Relaxed surfaces of ZrSbTi2 (P42/mmc)

Miller indices refer to the conventional cell with roughly a = 5.3 Å, c = 5.6 Å. A slab's termination, or an adsorbate's site, needn't be the most stable one. Unless it was free, the lattice is the bulk crystal's, which may come from another functional.

A (112) slab (12 Sb, 24 Ti and 12 Zr atoms, net moment 2.7 μB), relaxed in r2SCAN:
48
Lattice="7.6374 0 0 0 9.3079 0 0 0 27.0399" pbc="T T F"
Ti 3.07 2.4 7.817
Ti 0.749 7.054 7.817
Zr 0.247 3.514 7.922
Zr 3.572 8.168 7.922
Sb 5.86 1.317 8.07
Sb 5.596 5.971 8.07
Ti 1.046 0.66 8.765
Ti 2.773 5.314 8.765
Ti 4.735 3.73 9.731
Ti 6.721 8.384 9.731
Zr 3.816 0.619 10.141
Zr 0.002 5.273 10.141
Sb 1.892 2.985 10.351
Sb 1.926 7.639 10.351
Ti 6.737 2.184 10.76
Ti 4.719 6.838 10.76
Ti 0.917 0.652 11.896
Ti 2.901 5.306 11.896
Zr 3.848 2.184 12.436
Sb 5.735 4.51 12.413
Zr 7.608 6.838 12.436
Sb 5.721 9.164 12.413
Ti 0.925 3.712 13.005
Ti 2.894 8.366 13.005
Ti 6.713 2.186 14.035
Ti 4.743 6.84 14.035
Sb 1.903 1.388 14.627
Zr 3.79 3.715 14.604
Sb 1.916 6.042 14.627
Zr 0.029 8.368 14.604
Ti 4.736 0.592 15.144
Ti 6.72 5.246 15.144
Ti 0.9 3.714 16.28
Ti 2.918 8.368 16.28
Sb 5.745 2.913 16.689
Sb 5.711 7.567 16.689
Zr 7.635 0.625 16.899
Zr 3.821 5.279 16.899
Ti 2.902 2.168 17.309
Ti 0.917 6.822 17.309
Ti 4.864 0.584 18.275
Ti 6.592 5.238 18.275
Sb 1.777 4.581 18.97
Sb 2.042 9.235 18.97
Zr 7.39 2.384 19.118
Zr 4.066 7.038 19.118
Ti 4.567 3.498 19.223
Ti 6.889 8.152 19.223

A (001) slab (8 Sb, 16 Ti and 8 Zr atoms, net moment 8.9 μB), relaxed in r2SCAN:
32
Lattice="7.6374 0 0 0 7.6374 0 0 0 25.6409" pbc="T T F"
Zr 3.819 3.819 7.491
Sb 1.92 1.912 8.778
Sb 5.717 5.726 8.778
Ti 6.601 2.891 9.008
Ti 1.036 4.746 9.008
Ti 4.736 0.959 9.051
Ti 2.901 6.679 9.051
Zr 0 0 9.827
Zr 3.819 3.819 10.142
Ti 2.873 0.929 11.49
Ti 0.916 2.895 11.473
Ti 6.721 4.743 11.473
Ti 4.764 6.709 11.49
Sb 5.719 1.9 11.574
Sb 1.918 5.738 11.574
Zr 0 0 12.724
Zr 3.819 3.819 12.917
Sb 1.9 1.919 14.067
Sb 5.737 5.718 14.067
Ti 4.735 0.924 14.168
Ti 6.692 2.89 14.151
Ti 0.946 4.747 14.151
Ti 2.902 6.713 14.168
Zr 0 0 15.499
Zr 3.819 3.819 15.814
Ti 2.782 0.927 16.633
Ti 0.917 2.86 16.59
Ti 6.72 4.777 16.59
Ti 4.855 6.71 16.633
Sb 5.739 1.907 16.863
Sb 1.899 5.73 16.863
Zr 0 0 18.15

A (102) slab (20 Sb, 40 Ti and 20 Zr atoms, net moment 3.4 μB), relaxed in r2SCAN:
80
Lattice="10.8009 0 0 0 12.0403 0 0 0 26.9321" pbc="T T F"
Sb 2.7 6.95 7.687
Ti 2.7 0.031 8.462
Zr 5.562 7.4 8.5
Zr 10.639 7.4 8.5
Ti 8.101 11.982 8.452
Zr 0.051 1.668 8.613
Zr 5.35 1.668 8.613
Sb 0.011 10.713 8.573
Sb 5.389 10.713 8.573
Ti 1.329 4.749 8.94
Ti 4.071 4.749 8.94
Ti 6.734 4.758 8.972
Ti 9.468 4.758 8.972
Ti 2.7 9.454 9.231
Ti 8.101 9.515 9.331
Sb 8.101 2.33 9.967
Sb 2.7 2.365 10.036
Ti 8.101 7.077 10.454
Ti 2.7 7.09 10.559
Zr 0.007 8.905 10.932
Zr 5.393 8.905 10.932
Ti 1.343 11.963 10.967
Ti 4.058 11.963 10.967
Ti 6.777 11.955 10.963
Ti 9.425 11.955 10.963
Zr 5.412 2.949 11.088
Zr 10.79 2.949 11.088
Sb 0.012 5.976 11.179
Sb 5.389 5.976 11.179
Ti 8.101 4.754 11.717
Ti 2.7 4.783 11.753
Sb 2.7 9.528 12.203
Sb 8.101 9.518 12.246
Ti 2.7 2.308 12.943
Ti 8.101 2.277 12.937
Zr 0.016 10.118 13.38
Zr 5.385 10.118 13.38
Sb 0.004 1.104 13.466
Sb 5.397 1.104 13.466
Ti 1.404 7.124 13.466
Ti 3.996 7.124 13.466
Ti 6.781 7.124 13.466
Ti 9.42 7.124 13.466
Zr 0.016 4.131 13.552
Zr 5.385 4.131 13.552
Ti 2.7 11.941 13.99
Ti 8.101 11.972 13.995
Sb 2.7 4.72 14.729
Sb 8.101 4.731 14.686
Ti 2.7 9.465 15.179
Ti 8.101 9.495 15.215
Sb 0.012 8.272 15.753
Sb 5.389 8.272 15.753
Zr 5.412 11.3 15.844
Zr 10.79 11.3 15.844
Ti 1.343 2.286 15.965
Ti 4.058 2.286 15.965
Ti 6.777 2.294 15.969
Ti 9.425 2.294 15.969
Zr 0.007 5.344 16
Zr 5.393 5.344 16
Ti 2.7 7.159 16.373
Ti 8.101 7.172 16.478
Sb 2.7 11.883 16.896
Sb 8.101 11.919 16.965
Ti 8.101 4.734 17.601
Ti 2.7 4.795 17.701
Ti 1.329 9.499 17.992
Ti 4.071 9.499 17.992
Ti 6.734 9.491 17.96
Ti 9.468 9.491 17.96
Zr 0.051 0.541 18.319
Zr 5.35 0.541 18.319
Sb 0.011 3.536 18.359
Sb 5.389 3.536 18.359
Zr 5.562 6.849 18.432
Zr 10.639 6.849 18.432
Ti 2.7 2.178 18.47
Ti 8.101 2.266 18.48
Sb 2.7 7.299 19.245
